Relaxed surfaces of LaNi2Si2 (I4/mmm)

Miller indices refer to the conventional cell with roughly a = 4.1 Å, c = 9.7 Å. A slab's termination, or an adsorbate's site, needn't be the most stable one. Unless it was free, the lattice is the bulk crystal's, which may come from another functional.

A (103) slab (4 La, 8 Ni and 8 Si atoms), relaxed in r2SCAN:
20
Lattice="4.0965 0 0 -2.0483 7.8293 0 0 0 24.525" pbc="T T F"
Ni 2.048 1.328 8.249
La 2.048 4.554 8.372
Si 0 6.912 8.464
Si 0 2.179 8.672
Ni 2.048 7.749 8.933
Ni 0 5.804 10.486
Si 0 3.602 10.698
Si 2.048 6.602 10.951
La 2.048 1.251 11.06
Ni 2.048 4.382 11.567
Ni 0 3.03 12.958
La 0 6.161 13.465
Si 0 0.81 13.574
Si 2.048 3.81 13.827
Ni 2.048 1.608 14.039
Ni 2.048 7.493 15.592
Si 2.048 5.233 15.853
Si 2.048 0.5 16.061
La 0 2.858 16.153
Ni 0 6.085 16.276

A (103) slab with H added as an adsorbate (1 H, 8 La, 16 Ni and 16 Si atoms), relaxed in r2SCAN with the first 20 atoms held:
41
Lattice="2.0483 7.8293 0 -8.193 0 0 0 0 24.525" pbc="T T F"
Ni -6.145 1.328 6.999
Ni -2.048 1.328 6.999
La -6.145 4.554 7.122
La -2.048 4.554 7.122
Si -4.097 6.912 7.214
Si 0 6.912 7.214
Si -4.097 2.179 7.422
Si 0 2.179 7.422
Ni -6.145 7.749 7.683
Ni -2.048 7.749 7.683
Ni -4.097 5.804 9.236
Ni 0 5.804 9.236
Si -4.097 3.602 9.448
Si 0 3.602 9.448
Si -6.145 6.602 9.701
Si -2.048 6.602 9.701
La -6.145 1.251 9.81
La -2.048 1.251 9.81
Ni -6.145 4.382 10.317
Ni -2.048 4.382 10.317
Ni -4.103 3.014 11.709
Ni -0.018 3.029 11.691
La -4.112 6.138 12.22
La -0.011 6.141 12.2
Si 0.14 0.808 12.31
Si -3.95 0.804 12.35
Si -6.175 3.74 12.579
Si -2.08 3.793 12.575
Ni -1.872 1.599 12.804
Ni -5.977 1.535 12.884
Ni -2.269 7.499 14.332
Ni 1.873 7.533 14.32
Si -6.261 5.247 14.591
Si -2.173 5.225 14.619
Si -2.26 0.487 14.735
Si -6.335 0.496 14.878
La -4.213 2.88 14.935
La -0.073 2.862 14.924
Ni -0.138 6.092 14.975
Ni -4.236 6.095 15.062
H -6.284 1.755 15.937

A (103) slab with H added as an adsorbate (1 H, 8 La, 16 Ni and 16 Si atoms), relaxed in r2SCAN with the first 20 atoms held:
41
Lattice="2.0483 7.8293 0 -8.193 0 0 0 0 24.525" pbc="T T F"
Ni -6.145 1.328 6.999
Ni -2.048 1.328 6.999
La -6.145 4.554 7.122
La -2.048 4.554 7.122
Si -4.097 6.912 7.214
Si 0 6.912 7.214
Si -4.097 2.179 7.422
Si 0 2.179 7.422
Ni -6.145 7.749 7.683
Ni -2.048 7.749 7.683
Ni -4.097 5.804 9.236
Ni 0 5.804 9.236
Si -4.097 3.602 9.448
Si 0 3.602 9.448
Si -6.145 6.602 9.701
Si -2.048 6.602 9.701
La -6.145 1.251 9.81
La -2.048 1.251 9.81
Ni -6.145 4.382 10.317
Ni -2.048 4.382 10.317
Ni -4.094 3.017 11.692
Ni -0.002 3.005 11.7
La -4.101 6.14 12.235
La 0.004 6.136 12.234
Si -4.095 0.797 12.281
Si 0.003 0.787 12.335
Si -6.146 3.777 12.563
Si -2.047 3.794 12.572
Ni -6.132 1.583 12.809
Ni -2.055 1.592 12.774
Ni -2.059 7.512 14.314
Ni -6.14 7.499 14.371
Si -2.051 5.236 14.593
Si -6.145 5.219 14.66
Si -2.053 0.5 14.809
Si -6.146 0.506 14.854
La -4.1 2.861 14.906
La -0.001 2.862 14.919
Ni -0.006 6.089 14.948
Ni -4.093 6.091 14.97
H -6.146 3.861 15.617

A (103) slab with N added as an adsorbate (8 La, 1 N, 16 Ni and 16 Si atoms), relaxed in r2SCAN with the first 20 atoms held:
41
Lattice="2.0483 7.8293 0 -8.193 0 0 0 0 24.525" pbc="T T F"
Ni -6.145 1.328 6.999
Ni -2.048 1.328 6.999
La -6.145 4.554 7.122
La -2.048 4.554 7.122
Si -4.097 6.912 7.214
Si 0 6.912 7.214
Si -4.097 2.179 7.422
Si 0 2.179 7.422
Ni -6.145 7.749 7.683
Ni -2.048 7.749 7.683
Ni -4.097 5.804 9.236
Ni 0 5.804 9.236
Si -4.097 3.602 9.448
Si 0 3.602 9.448
Si -6.145 6.602 9.701
Si -2.048 6.602 9.701
La -6.145 1.251 9.81
La -2.048 1.251 9.81
Ni -6.145 4.382 10.317
Ni -2.048 4.382 10.317
Ni -4.088 3.03 11.705
Ni -0.003 3.034 11.734
La -4.124 6.147 12.182
La -0.002 6.174 12.237
Si -4.016 0.806 12.262
Si 0.126 0.863 12.429
Si -6.166 3.842 12.579
Si -2.059 3.782 12.553
Ni -1.961 1.536 12.848
Ni -5.995 1.662 12.768
Ni 1.865 7.487 14.336
Ni -2.17 7.554 14.256
Si -2.146 5.296 14.512
Si -6.23 5.245 14.626
Si -6.324 0.496 14.677
Si -2.183 0.469 14.984
Ni -4.194 6.11 14.987
Ni -0.113 6.064 15.047
La -4.099 2.839 15.087
La -0.181 2.857 15.138
N -2.147 1.929 15.872

A (103) slab (8 La, 16 Ni and 16 Si atoms), relaxed in r2SCAN with the first 20 atoms held:
40
Lattice="2.0483 7.8293 0 -8.193 0 0 0 0 24.525" pbc="T T F"
Ni -6.145 1.328 6.999
Ni -2.048 1.328 6.999
La -6.145 4.554 7.122
La -2.048 4.554 7.122
Si -4.097 6.912 7.214
Si 0 6.912 7.214
Si -4.097 2.179 7.422
Si 0 2.179 7.422
Ni -6.145 7.749 7.683
Ni -2.048 7.749 7.683
Ni -4.097 5.804 9.236
Ni 0 5.804 9.236
Si -4.097 3.602 9.448
Si 0 3.602 9.448
Si -6.145 6.602 9.701
Si -2.048 6.602 9.701
La -6.145 1.251 9.81
La -2.048 1.251 9.81
Ni -6.145 4.382 10.317
Ni -2.048 4.382 10.317
Ni -4.1 3.035 11.704
Ni -0.002 3.033 11.706
La -4.11 6.155 12.2
La -0.014 6.156 12.203
Si -3.935 0.825 12.357
Si 0.161 0.824 12.36
Si -6.172 3.802 12.576
Si -2.075 3.798 12.575
Ni -5.957 1.609 12.828
Ni -1.861 1.604 12.842
Ni -2.272 7.503 14.316
Ni 1.82 7.501 14.317
Si -6.274 5.239 14.609
Si -2.177 5.24 14.604
Si -6.375 0.499 14.773
Si -2.276 0.499 14.795
La -4.196 2.877 14.927
La -0.098 2.878 14.928
Ni -4.244 6.092 15.009
Ni -0.147 6.089 15.013
